Relaxed surfaces of Cu2CsI4YO (Pmma)

Miller indices refer to the conventional cell with roughly a = 5.5 Å, b = 11.1 Å, c = 36.4 Å. A slab's termination, or an adsorbate's site, needn't be the most stable one. Unless it was free, the lattice is the bulk crystal's, which may come from another functional.

A (001) slab (8 Cs, 16 Cu, 32 I, 8 O and 8 Y atoms), relaxed in PBEsol:
72
Lattice="5.4876 0 0 0 11.022 0 0 0 49.6541" pbc="T T F"
I 1.372 3.069 8.169
I 1.372 7.953 8.169
I 4.116 0 8.305
Cs 4.116 5.511 8.564
Cu 2.792 1.686 9.816
Cu 5.439 1.686 9.816
Cu 2.792 9.336 9.816
Cu 5.439 9.336 9.816
I 1.372 0 11.344
I 4.116 3.106 11.56
I 4.116 7.916 11.56
Cs 1.372 5.511 12.786
Cs 4.116 0 13.961
I 1.372 2.382 15.22
I 1.372 8.64 15.22
I 4.116 5.511 15.391
Cu 0.037 3.827 16.926
Cu 2.707 3.827 16.926
Cu 0.037 7.195 16.926
Cu 2.707 7.195 16.926
Cs 1.372 0 18.327
I 1.372 5.511 18.439
I 4.116 2.466 18.591
I 4.116 8.556 18.591
I 4.116 0 21.857
I 1.372 2.74 21.853
I 4.116 5.511 21.859
I 1.372 8.282 21.853
Y 4.116 2.762 23.738
Y 1.372 5.511 23.74
Y 4.116 8.26 23.738
Y 1.372 0 23.75
O 0 1.379 24.827
O 2.744 1.379 24.827
O 0 4.133 24.827
O 2.744 4.133 24.827
O 0 6.889 24.827
O 2.744 6.889 24.827
O 0 9.643 24.827
O 2.744 9.643 24.827
Y 4.116 0 25.904
Y 1.372 2.762 25.916
Y 4.116 5.511 25.914
Y 1.372 8.26 25.916
I 1.372 0 27.797
I 4.116 2.74 27.801
I 1.372 5.511 27.795
I 4.116 8.282 27.801
I 1.372 2.466 31.064
I 1.372 8.556 31.064
I 4.116 5.511 31.215
Cs 4.116 0 31.327
Cu 2.78 3.827 32.728
Cu 5.451 3.827 32.728
Cu 2.78 7.195 32.728
Cu 5.451 7.195 32.728
I 1.372 5.511 34.263
I 4.116 2.382 34.434
I 4.116 8.64 34.434
Cs 1.372 0 35.693
Cs 4.116 5.511 36.868
I 1.372 3.106 38.094
I 1.372 7.916 38.094
I 4.116 0 38.31
Cu 0.048 1.686 39.838
Cu 2.696 1.686 39.838
Cu 0.048 9.336 39.838
Cu 2.696 9.336 39.838
Cs 1.372 5.511 41.09
I 1.372 0 41.349
I 4.116 3.069 41.485
I 4.116 7.953 41.485
